Ti4CoCu (P4/mmm)

This crystal was built from Ti4CoAg (P4/mmm; itself a constructed crystal) by replacing Ag by Cu.

VASP relaxed the cell in PBEsol, with PBE PAW potentials (Ti_sv, Co, Cu), a 500 eV cutoff, Gaussian smearing of 0.1 eV. A copy was also relaxed with the machine-learned potential MACE-MPA-0 and r2SCAN (VASP).

Computing times, on virtual CPUs of a shared Intel Xeon server
Method | k-points | One run
PBEsol (VASP) | 12×12×4 | not given
r2SCAN (VASP) | 12×12×4 | not given
MACE-MPA-0 | n/a | under 1 s on 1 CPU
PBEsol+DMFT (w2dynamics) | 16×16×6 | 10 min on 16 CPUs
One run is the wall time to compute the 6-atom cell from scratch, at fixed geometry with those k-points, plus any analysis of its bands, orbitals and charges, which differs between methods. DMFT's k-points and times are for primitive cells, which can have fewer atoms, and one run covers its bands and all the iterations of its loop.

The density of states is a broadened average over interpolated bands, and can be 20% or more from the value at the Fermi level itself. Bulk Ti4CoCu was computed with parallel spins. At its relaxed geometry under PBEsol, the lower of two antiparallel starts ends within 15 meV per magnetic atom, so the true order is left open.

Property | Method and value
Formation energy (eV/atom) | PBEsol gives −0.215, MACE-MPA-0 gives −0.214, r2SCAN gives −0.198
Spin moment per atom (μB) | PBEsol gives 0.04, r2SCAN gives 0.12
Volume per atom (Å³) | PBEsol gives 14.31, MACE-MPA-0 gives 14.97, r2SCAN gives 14.83
Bulk modulus (GPa) | MACE-MPA-0 gives 155
Density of states at E_F (states/eV per atom) | PBEsol gives 0.65, r2SCAN gives 0.60

It has no band gap in PBEsol, and the states at the Fermi level are mainly Ti d and Co d. Dynamical mean-field theory (PBEsol+DMFT in w2dynamics; U = 7.3 eV and J = 0.88 eV on Co d; U = 3.7 eV and J = 0.57 eV on Ti d) describes the paramagnet at 600 K. Such results depend on U and J. The paramagnet is a Fermi liquid. It has a mass enhancement of 1.3 and no large unscreened d moment.

At 0 K, MACE-MPA-0 finds no imaginary vibration in a supercell of 24 atoms.

The crystal is tetragonal (P4/mmm). Its primitive cell in POSCAR format:
Ti4CoCu
1.0
2.9273 0 0
0 2.9273 0
0 0 10.021
Ti Co Cu
4 1 1
Direct
0 0 0.3312
0 0 0.6688
0.5 0.5 0.1481
0.5 0.5 0.8519
0 0 0
0.5 0.5 0.5